Relaxed structures from a DFT study of HCl adsorbed on Al/Sc-terminated Al3Sc(111) precovered with 8.6 Cl per nm²

They can include metastable forms and reference structures, such as a clean host or a free molecule. Learned potentials proposed many of the starting structures, and made any amorphous part.

A slab (Al48Cl11HSc16), relaxed in rev-vdW-DF2 with the first 32 atoms held:
76
Lattice="11.5808 0 0 -5.7904 10.0292 0 0 0 25" pbc="T T F"
Sc 0 0 6
Al 2.895 0 6
Sc 5.79 0 6
Al 8.686 0 6
Al -1.448 2.507 6
Al 1.448 2.507 6
Al 4.343 2.507 6
Al 7.238 2.507 6
Sc -2.895 5.015 6
Al 0 5.015 6
Sc 2.895 5.015 6
Al 5.79 5.015 6
Al -4.343 7.522 6
Al -1.448 7.522 6
Al 1.448 7.522 6
Al 4.343 7.522 6
Al 1.448 0.836 8.364
Al 4.343 0.836 8.364
Al 7.238 0.836 8.364
Al 10.133 0.836 8.364
Sc 0 3.343 8.364
Al 2.895 3.343 8.364
Sc 5.79 3.343 8.364
Al 8.686 3.343 8.364
Al -1.448 5.85 8.364
Al 1.448 5.85 8.364
Al 4.343 5.85 8.364
Al 7.238 5.85 8.364
Sc -2.895 8.358 8.364
Al 0 8.358 8.364
Sc 2.895 8.358 8.364
Al 5.79 8.358 8.364
Al -0.002 1.623 10.734
Al 5.779 1.64 10.73
Sc 2.868 1.702 10.704
Al -1.485 4.186 10.746
Al 1.448 4.245 10.748
Al 7.244 4.201 10.722
Al -2.876 6.656 10.691
Al 2.922 6.664 10.743
Al -1.459 9.194 10.734
Al 1.401 9.212 10.654
Sc 8.668 1.665 10.783
Al 4.295 4.184 10.758
Sc -0.013 6.71 10.754
Sc 5.82 6.692 10.795
Al -4.355 9.204 10.776
Al 4.357 9.215 10.775
Al 1.521 7.628 12.887
Al -2.829 10.014 12.927
Al 1.329 2.547 12.975
Al 4.327 2.495 13.033
Al 7.113 2.47 12.993
Al -1.412 2.574 13.011
Al 5.809 4.931 13.004
Al 4.299 7.515 13.027
Al -0.03 5.036 13.072
Al -4.206 7.591 13.116
Al 2.891 9.937 13.071
Sc 8.665 4.996 13.203
Al -1.518 7.493 13.163
Sc -0.027 9.987 13.183
Sc 0.017 -0.001 13.295
Sc 2.862 5.034 13.293
Cl 1.2 1.546 15.023
Cl 6.692 1.455 15.042
Cl -1.984 3.463 15.049
Cl 6.846 5.1 15.036
Cl 9.717 0.128 15.087
Cl 3.84 3.367 15.072
Cl 0.95 5.208 15.108
Cl 3.845 6.695 15.081
Cl -0.561 8.388 15.109
Cl 6.744 8.369 15.161
H -3.286 7.27 16.944
Cl -2.477 6.443 17.526

A slab (Al48Cl11HSc16), relaxed in rev-vdW-DF2 with the first 32 atoms held:
76
Lattice="11.5808 0 0 -5.7904 10.0292 0 0 0 25" pbc="T T F"
Sc 0 0 6
Al 2.895 0 6
Sc 5.79 0 6
Al 8.686 0 6
Al -1.448 2.507 6
Al 1.448 2.507 6
Al 4.343 2.507 6
Al 7.238 2.507 6
Sc -2.895 5.015 6
Al 0 5.015 6
Sc 2.895 5.015 6
Al 5.79 5.015 6
Al -4.343 7.522 6
Al -1.448 7.522 6
Al 1.448 7.522 6
Al 4.343 7.522 6
Al 1.448 0.836 8.364
Al 4.343 0.836 8.364
Al 7.238 0.836 8.364
Al 10.133 0.836 8.364
Sc 0 3.343 8.364
Al 2.895 3.343 8.364
Sc 5.79 3.343 8.364
Al 8.686 3.343 8.364
Al -1.448 5.85 8.364
Al 1.448 5.85 8.364
Al 4.343 5.85 8.364
Al 7.238 5.85 8.364
Sc -2.895 8.358 8.364
Al 0 8.358 8.364
Sc 2.895 8.358 8.364
Al 5.79 8.358 8.364
Al 0.014 1.677 10.729
Al 1.469 4.219 10.687
Al 4.302 4.167 10.704
Al 7.279 4.218 10.72
Sc -0.009 6.695 10.729
Sc 5.78 6.67 10.72
Al -4.394 9.203 10.694
Al 4.358 9.226 10.734
Al 5.796 1.631 10.753
Sc 2.87 1.67 10.805
Sc 8.682 1.671 10.764
Al -1.452 4.199 10.767
Al -2.904 6.68 10.759
Al 2.915 6.679 10.759
Al -1.455 9.233 10.752
Al 1.395 9.188 10.756
Al 7.158 2.516 13.004
Al -1.425 2.597 12.996
Al 4.367 2.565 13.012
Al 5.849 4.927 12.964
Al 0.129 4.972 13
Al -1.548 7.535 12.977
Al 4.373 7.539 13.037
Al -4.388 7.655 13.01
Al 2.918 9.941 12.993
Al 1.367 2.583 13.074
Al 1.45 7.509 13.056
Al -2.931 9.934 13.105
Sc -0.027 0.046 13.185
Sc -2.88 5.035 13.245
Sc 2.942 5.024 13.189
Sc -0.022 10.004 13.291
Cl 3.7 3.387 15.046
Cl 6.816 5.399 15.003
Cl -1.669 6.506 14.993
Cl 3.775 6.613 15.039
Cl 3.964 9.979 15.038
Cl 0.983 1.49 15.088
Cl 6.75 1.639 15.058
Cl 9.545 3.313 15.053
Cl 0.943 8.347 15.093
Cl -1.904 10.007 15.126
H 0.664 3.628 16.593
Cl 0.965 4.848 16.915

A slab (Al48Cl11HSc16), relaxed in rev-vdW-DF2 with the first 32 atoms held:
76
Lattice="11.5808 0 0 -5.7904 10.0292 0 0 0 25" pbc="T T F"
Sc 0 0 6
Al 2.895 0 6
Sc 5.79 0 6
Al 8.686 0 6
Al -1.448 2.507 6
Al 1.448 2.507 6
Al 4.343 2.507 6
Al 7.238 2.507 6
Sc -2.895 5.015 6
Al 0 5.015 6
Sc 2.895 5.015 6
Al 5.79 5.015 6
Al -4.343 7.522 6
Al -1.448 7.522 6
Al 1.448 7.522 6
Al 4.343 7.522 6
Al 1.448 0.836 8.364
Al 4.343 0.836 8.364
Al 7.238 0.836 8.364
Al 10.133 0.836 8.364
Sc 0 3.343 8.364
Al 2.895 3.343 8.364
Sc 5.79 3.343 8.364
Al 8.686 3.343 8.364
Al -1.448 5.85 8.364
Al 1.448 5.85 8.364
Al 4.343 5.85 8.364
Al 7.238 5.85 8.364
Sc -2.895 8.358 8.364
Al 0 8.358 8.364
Sc 2.895 8.358 8.364
Al 5.79 8.358 8.364
Sc 8.671 1.651 10.716
Al -1.452 4.176 10.715
Al 1.456 4.213 10.692
Al 4.309 4.177 10.709
Al 7.255 4.192 10.721
Al -2.885 6.648 10.671
Sc -0.02 6.68 10.745
Al 2.898 6.661 10.746
Al -1.437 9.241 10.74
Al 1.388 9.174 10.744
Al 4.378 9.235 10.729
Al 5.808 1.641 10.758
Al -0.009 1.686 10.795
Sc 2.875 1.698 10.803
Sc 5.794 6.684 10.768
Al -4.387 9.216 10.764
Al -1.565 7.527 12.945
Al 7.259 2.514 13.046
Al -1.487 2.635 12.975
Al 4.393 2.583 13.015
Al 5.85 4.933 12.984
Al 1.429 7.511 13.048
Al 4.259 7.534 12.99
Al -4.287 7.601 13.031
Al 2.911 9.936 12.981
Al -2.874 9.995 13.043
Al 1.327 2.605 13.119
Sc -2.899 5.022 13.121
Al 0.038 4.974 13.12
Sc 2.905 5.016 13.188
Sc -0.023 0.043 13.289
Sc 0 10.014 13.287
Cl -1.348 5.984 14.93
Cl 3.659 3.376 15.046
Cl 6.957 5.067 15.014
Cl 3.792 6.573 15.027
Cl 9.621 0.198 15.068
Cl 0.936 1.635 15.126
Cl 6.71 1.682 15.082
Cl 0.93 8.344 15.1
Cl 6.599 8.346 15.064
Cl -1.923 9.953 15.097
H 9.541 2.102 16.534
Cl 9.597 3.22 17.196

A slab (Al48Cl11HSc16), relaxed in rev-vdW-DF2 with the first 32 atoms held:
76
Lattice="11.5808 0 0 -5.7904 10.0292 0 0 0 25" pbc="T T F"
Sc 0 0 6
Al 2.895 0 6
Sc 5.79 0 6
Al 8.686 0 6
Al -1.448 2.507 6
Al 1.448 2.507 6
Al 4.343 2.507 6
Al 7.238 2.507 6
Sc -2.895 5.015 6
Al 0 5.015 6
Sc 2.895 5.015 6
Al 5.79 5.015 6
Al -4.343 7.522 6
Al -1.448 7.522 6
Al 1.448 7.522 6
Al 4.343 7.522 6
Al 1.448 0.836 8.364
Al 4.343 0.836 8.364
Al 7.238 0.836 8.364
Al 10.133 0.836 8.364
Sc 0 3.343 8.364
Al 2.895 3.343 8.364
Sc 5.79 3.343 8.364
Al 8.686 3.343 8.364
Al -1.448 5.85 8.364
Al 1.448 5.85 8.364
Al 4.343 5.85 8.364
Al 7.238 5.85 8.364
Sc -2.895 8.358 8.364
Al 0 8.358 8.364
Sc 2.895 8.358 8.364
Al 5.79 8.358 8.364
Al 0.012 1.621 10.726
Sc 2.879 1.694 10.715
Al 5.786 1.653 10.717
Al -1.482 4.191 10.743
Al 1.451 4.238 10.75
Al 7.25 4.214 10.715
Al -2.87 6.665 10.694
Sc -0.002 6.71 10.749
Al 2.927 6.657 10.739
Al -1.459 9.198 10.719
Al 1.408 9.204 10.671
Sc 8.673 1.671 10.768
Al 4.3 4.186 10.756
Sc 5.817 6.699 10.801
Al -4.33 9.198 10.794
Al 4.374 9.223 10.766
Al 1.333 2.539 12.97
Al 4.327 2.503 13.034
Al 7.123 2.496 12.977
Al -1.408 2.58 13
Al 5.811 4.942 13.008
Al 4.28 7.524 13.033
Al 1.496 7.626 12.953
Al 2.917 9.949 13.029
Al -2.79 10.006 12.983
Sc 5.784 0.005 13.114
Al -0.029 5.044 13.06
Al -1.518 7.512 13.124
Al -4.211 7.586 13.123
Sc 8.668 5.011 13.201
Sc 0.027 0 13.283
Sc 2.858 5.031 13.284
Cl 0.065 8.22 14.934
Cl 1.239 1.515 15.015
Cl 6.681 1.468 15.015
Cl 9.561 3.447 15.034
Cl 6.835 5.123 15.044
Cl 9.713 0.143 15.064
Cl 3.871 3.383 15.07
Cl 0.95 5.022 15.105
Cl 3.765 6.717 15.09
Cl 6.699 8.361 15.157
H -3.228 7.361 16.727
Cl -2.239 6.656 17.185

A slab (Al48Cl10Sc16), relaxed in rev-vdW-DF2 with the first 32 atoms held:
74
Lattice="11.5808 0 0 -5.7904 10.0292 0 0 0 25" pbc="T T F"
Sc 0 0 6
Al 2.895 0 6
Sc 5.79 0 6
Al 8.686 0 6
Al -1.448 2.507 6
Al 1.448 2.507 6
Al 4.343 2.507 6
Al 7.238 2.507 6
Sc -2.895 5.015 6
Al 0 5.015 6
Sc 2.895 5.015 6
Al 5.79 5.015 6
Al -4.343 7.522 6
Al -1.448 7.522 6
Al 1.448 7.522 6
Al 4.343 7.522 6
Al 1.448 0.836 8.364
Al 4.343 0.836 8.364
Al 7.238 0.836 8.364
Al 10.133 0.836 8.364
Sc 0 3.343 8.364
Al 2.895 3.343 8.364
Sc 5.79 3.343 8.364
Al 8.686 3.343 8.364
Al -1.448 5.85 8.364
Al 1.448 5.85 8.364
Al 4.343 5.85 8.364
Al 7.238 5.85 8.364
Sc -2.895 8.358 8.364
Al 0 8.358 8.364
Sc 2.895 8.358 8.364
Al 5.79 8.358 8.364
Sc 8.67 1.638 10.702
Al -1.449 4.178 10.728
Al 1.465 4.211 10.69
Al 4.321 4.179 10.714
Al 7.273 4.192 10.736
Al -2.886 6.638 10.655
Al 2.903 6.659 10.749
Al -1.44 9.234 10.744
Al 1.383 9.168 10.741
Al 4.383 9.223 10.735
Al 5.81 1.64 10.76
Al -0.004 1.663 10.778
Sc 2.879 1.703 10.796
Sc -0.016 6.67 10.752
Sc 5.803 6.682 10.784
Al -4.372 9.204 10.773
Al -1.477 2.595 12.929
Al -1.579 7.548 12.88
Al 7.268 2.516 13.037
Al 4.402 2.585 13.011
Al 5.879 4.936 12.999
Al 4.266 7.534 13.002
Al 2.907 9.922 12.978
Al -2.875 10.014 13.036
Al 1.32 2.603 13.103
Al 1.435 7.511 13.06
Al -4.26 7.586 13.072
Sc -2.844 5.03 13.192
Al 0.052 4.976 13.16
Sc 2.92 5.019 13.194
Sc -0.015 0.032 13.29
Sc -0.005 10.013 13.294
Cl 9.625 0.255 15.026
Cl 3.689 3.399 15.044
Cl 6.97 5.078 15.049
Cl 3.761 6.599 15.044
Cl 0.936 1.66 15.125
Cl 6.731 1.666 15.075
Cl -1.176 5.35 15.124
Cl 0.787 8.258 15.103
Cl 6.593 8.358 15.084
Cl -1.94 10.022 15.088
